Relaxed crystal structures

SrNbO3 (I4/mcm), relaxed in r2SCAN:
{"group": "I4/mcm", "cell": {"a": 5.686, "c": 8.105}, "sites": [["Sr", "4b", 0, 0.5, 0.25], ["Nb", "4c", 0, 0, 0], ["O", "4a", 0, 0, 0.25], ["O", "8h", 0.2196, 0.7196, 0]]}

SrNbO3 (P4/mbm), relaxed in r2SCAN:
{"group": "P4/mbm", "cell": {"a": 5.678, "c": 4.06}, "sites": [["Sr", "2c", 0, 0.5, 0.5], ["Nb", "2a", 0, 0, 0], ["O", "2b", 0, 0, 0.5], ["O", "4g", 0.219, 0.719, 0]]}

SrNbO3 (Im-3), relaxed in r2SCAN:
{"group": "Im-3", "cell": {"a": 8.063}, "sites": [["Sr", "2a", 0, 0, 0], ["Sr", "6b", 0, 0.5, 0.5], ["Nb", "8c", 0.25, 0.25, 0.25], ["O", "24g", 0, 0.2335, 0.2655]]}

BaNbO3 (P63/mmc), relaxed in r2SCAN:
{"group": "P6_3/mmc", "cell": {"a": 5.976, "c": 9.414}, "sites": [["Ba", "2a", 0, 0, 0], ["Ba", "2c", "1/3", "2/3", 0.25], ["Nb", "4f", "1/3", "2/3", 0.6188], ["O", "6g", 0.5, 0, 0], ["O", "6h", 0.1736, 0.3472, 0.75]]}

RaNbO3 (R-3m), relaxed in r2SCAN:
{"group": "R-3m", "cell": {"a": 6.076, "c": 21.639}, "sites": [["Ra", "3a", 0, 0, 0], ["Ra", "6c", 0, 0, 0.2119], ["Nb", "3b", 0, 0, 0.5], ["Nb", "6c", 0, 0, 0.3808], ["O", "9e", 0.5, 0, 0], ["O", "18h", 0.1555, 0.8445, 0.5576]]}

RaNbO3 (R-3m), relaxed in r2SCAN:
{"group": "R-3m", "cell": {"a": 6.016, "c": 28.667}, "sites": [["Ra", "6c", 0, 0, 0.1304], ["Ra", "6c", 0, 0, 0.2849], ["Nb", "3a", 0, 0, 0], ["Nb", "3b", 0, 0, 0.5], ["Nb", "6c", 0, 0, 0.4089], ["O", "18h", 0.8435, 0.1565, 0.5433], ["O", "18h", 0.1673, 0.8327, 0.6269]]}
